Relaxed surfaces of Ca3LiO (Pm-3m)

Miller indices refer to the conventional cell with roughly a = 5.0 Å. A slab's termination, or an adsorbate's site, needn't be the most stable one. Unless it was free, the lattice is the bulk crystal's, which may come from another functional.

A (100) slab (18 Ca, 6 Li and 6 O atoms), relaxed in r2SCAN with the first 10 atoms held:
30
Lattice="6.9969 0 0 0 6.9969 0 0 0 27.3888" pbc="T T F"
Li 0 0 12.458
Ca 3.498 0 12.458
Ca 0 3.498 12.458
Li 3.498 3.498 12.458
O 3.498 0 14.931
Ca 1.749 1.749 14.931
Ca 5.248 1.749 14.931
O 0 3.498 14.931
Ca 1.749 5.248 14.931
Ca 5.248 5.248 14.931
Li 0 0 7.419
Li 3.498 3.498 7.419
Ca 3.498 0 7.564
Ca 0 3.498 7.564
O 3.498 0 9.96
Ca 1.749 1.749 9.99
Ca 5.248 1.749 9.99
O 0 3.498 9.96
Ca 1.749 5.248 9.99
Ca 5.248 5.248 9.99
Ca 3.498 0 17.428
Ca 0 3.498 17.428
Li 0 0 17.462
Li 3.498 3.498 17.462
O 3.498 0 19.724
O 0 3.498 19.724
Ca 1.749 1.749 19.939
Ca 5.248 1.749 19.939
Ca 1.749 5.248 19.939
Ca 5.248 5.248 19.939

A (211) slab (36 Ca, 12 Li and 12 O atoms), relaxed in r2SCAN:
60
Lattice="6.9969 0 0 0 17.1387 0 0 0 27.1389" pbc="T T F"
Ca 1.914 6.191 7.553
Ca 1.914 14.76 7.553
Li 3.476 3.02 8.325
Li 3.476 11.589 8.325
Ca 6.966 2.917 8.722
Ca 6.966 11.486 8.722
Ca 5.179 8.198 8.849
Ca 5.179 16.768 8.849
O 3.236 7.222 8.873
O 3.236 15.792 8.873
Ca 1.869 0.22 9.737
Ca 1.869 8.789 9.737
Li 0.02 5.789 10.434
Li 0.02 14.358 10.434
Ca 3.536 5.702 10.546
Ca 3.536 14.272 10.546
O 0.141 1.668 10.648
O 0.141 10.238 10.648
Ca 5.132 2.67 11.512
Ca 5.132 11.24 11.512
Ca 1.663 3.025 11.726
Ca 1.663 11.594 11.726
Ca 6.952 0.001 12.473
Ca 6.952 8.57 12.473
Li 3.487 0 12.552
O 3.516 4.291 12.622
Li 3.487 8.569 12.552
O 3.516 12.86 12.622
Ca 5.365 5.566 13.488
Ca 5.365 14.136 13.488
Ca 1.866 5.86 13.651
Ca 1.866 14.429 13.651
O 0.018 7.135 14.517
O 0.018 15.705 14.517
Li 6.985 2.856 14.587
Li 6.985 11.426 14.587
Ca 3.453 2.856 14.666
Ca 3.453 11.425 14.666
Ca 5.161 8.401 15.413
Ca 5.161 16.97 15.413
Ca 1.633 0.186 15.627
Ca 1.633 8.755 15.627
O 3.64 1.188 16.491
O 3.64 9.758 16.491
Ca 0.037 5.723 16.592
Ca 0.037 14.293 16.592
Li 3.518 5.637 16.705
Li 3.518 14.206 16.705
Ca 5.368 2.637 17.402
Ca 5.368 11.206 17.402
Ca 1.681 3.227 18.29
O 6.734 4.204 18.266
Ca 1.681 11.797 18.29
O 6.734 12.773 18.266
Ca 3.467 8.509 18.417
Ca 3.467 17.078 18.417
Li 6.974 8.406 18.814
Li 6.974 16.975 18.814
Ca 5.413 5.235 19.586
Ca 5.413 13.804 19.586

A (310) slab (42 Ca, 14 Li and 14 O atoms, net moment 1.5 μB), relaxed in r2SCAN with the first 30 atoms held:
70
Lattice="9.895 0 0 0 15.6454 0 0 0 26.7541" pbc="T T F"
Li 0 3.129 11.421
Li 4.948 3.129 11.421
Ca 0 10.952 11.421
O 2.474 10.952 11.421
Ca 4.948 10.952 11.421
O 7.421 10.952 11.421
Ca 2.474 5.476 12.204
Ca 7.421 5.476 12.204
Ca 2.474 13.299 12.204
Ca 7.421 13.299 12.204
Ca 0 0 12.986
O 2.474 0 12.986
Ca 4.948 0 12.986
O 7.421 0 12.986
Li 0 7.823 12.986
Li 4.948 7.823 12.986
Ca 2.474 2.347 13.768
Ca 7.421 2.347 13.768
Ca 2.474 10.17 13.768
Ca 7.421 10.17 13.768
Ca 0 4.694 14.55
O 2.474 4.694 14.55
Ca 4.948 4.694 14.55
O 7.421 4.694 14.55
Li 0 12.516 14.55
Li 4.948 12.516 14.55
Ca 2.474 7.04 15.333
Ca 7.421 7.04 15.333
Ca 2.474 14.863 15.333
Ca 7.421 14.863 15.333
Ca 2.678 15.169 7.339
Ca 6.843 0.357 7.367
Ca 3.632 2.889 8.181
Ca 0.071 1.877 8.314
O 2.228 1.285 8.441
O 7.749 1.846 8.596
Ca 7.304 4.052 9.049
Ca 2.476 11.73 9.131
Ca 7.393 11.747 9.168
Ca 0.744 5.881 9.332
Li 9.845 14.048 9.556
Li 4.969 14.049 9.681
Ca 4.781 6.268 9.765
O 7.018 6.147 10.063
O 2.587 6.511 10.205
Ca 7.527 8.278 10.471
Ca 2.461 0.759 10.633
Ca 7.422 0.897 10.629
Ca 2.416 8.613 10.755
Ca 0 9.3 16.082
O 2.438 9.293 16.192
O 7.461 9.282 16.188
Ca 4.951 9.5 16.167
Li 0.004 1.595 16.355
Li 4.942 1.57 16.392
Ca 2.491 3.879 16.878
Ca 7.404 3.88 16.879
Ca 2.204 11.85 17.071
Ca 7.704 11.868 17.084
O 2.735 13.974 17.37
O 7.158 13.987 17.377
Ca 4.946 13.883 17.584
Li 9.894 6.127 17.827
Li 4.95 6.223 17.804
Ca 2.464 8.521 18.38
Ca 7.433 8.523 18.379
Ca 1.891 15.41 18.675
Ca 7.98 15.448 18.67
Li 4.943 10.766 19.464
Li 0.011 10.899 19.593

A (210) slab (30 Ca, 10 Li and 10 O atoms), relaxed in r2SCAN with the first 14 atoms held:
50
Lattice="9.895 0 0 -4.9475 11.063 0 0 0 26.083" pbc="T T F"
Li 0 0 11.935
Li 4.948 0 11.935
Ca -2.474 5.531 11.935
Ca 2.474 5.531 11.935
Ca 2.474 2.213 13.042
Ca 7.421 2.213 13.042
O -2.474 7.744 13.042
Ca 0 7.744 13.042
O 2.474 7.744 13.042
Ca 4.948 7.744 13.042
Li 0 4.425 14.148
Li 4.948 4.425 14.148
Ca -2.474 9.957 14.148
Ca 2.474 9.957 14.148
Li 4.949 2.552 7.254
Ca -1.94 8.691 7.493
Ca 1.941 8.694 7.49
Ca 2.371 4.506 8.696
Ca 7.527 4.504 8.695
Ca 4.947 10.223 8.737
O -2.737 10.042 8.922
O 2.738 10.042 8.924
Li 4.948 6.721 9.378
Ca 7.103 1.01 9.55
Ca 2.791 1.011 9.552
Li 0 6.719 9.56
O 2.481 3.447 10.778
Ca 4.948 3.449 10.815
O 7.415 3.446 10.777
Ca -2.471 8.874 10.849
Ca 2.47 8.873 10.848
Ca 0 3.188 10.86
Ca 0.001 1.236 15.224
Ca -2.478 6.613 15.234
Ca 2.477 6.615 15.235
O 2.479 0.976 15.305
Ca 4.946 0.976 15.269
O 7.415 0.98 15.308
Ca 2.792 3.418 16.535
Ca 7.106 3.411 16.529
Li 4.948 8.769 16.523
Li -0.001 8.767 16.705
O -2.212 5.444 17.159
O 2.208 5.448 17.16
Ca -0.002 5.265 17.345
Ca -2.578 10.983 17.388
Ca 2.577 10.981 17.388
Ca -3.013 6.791 18.591
Ca 3.001 6.799 18.594
Li 4.948 1.872 18.83
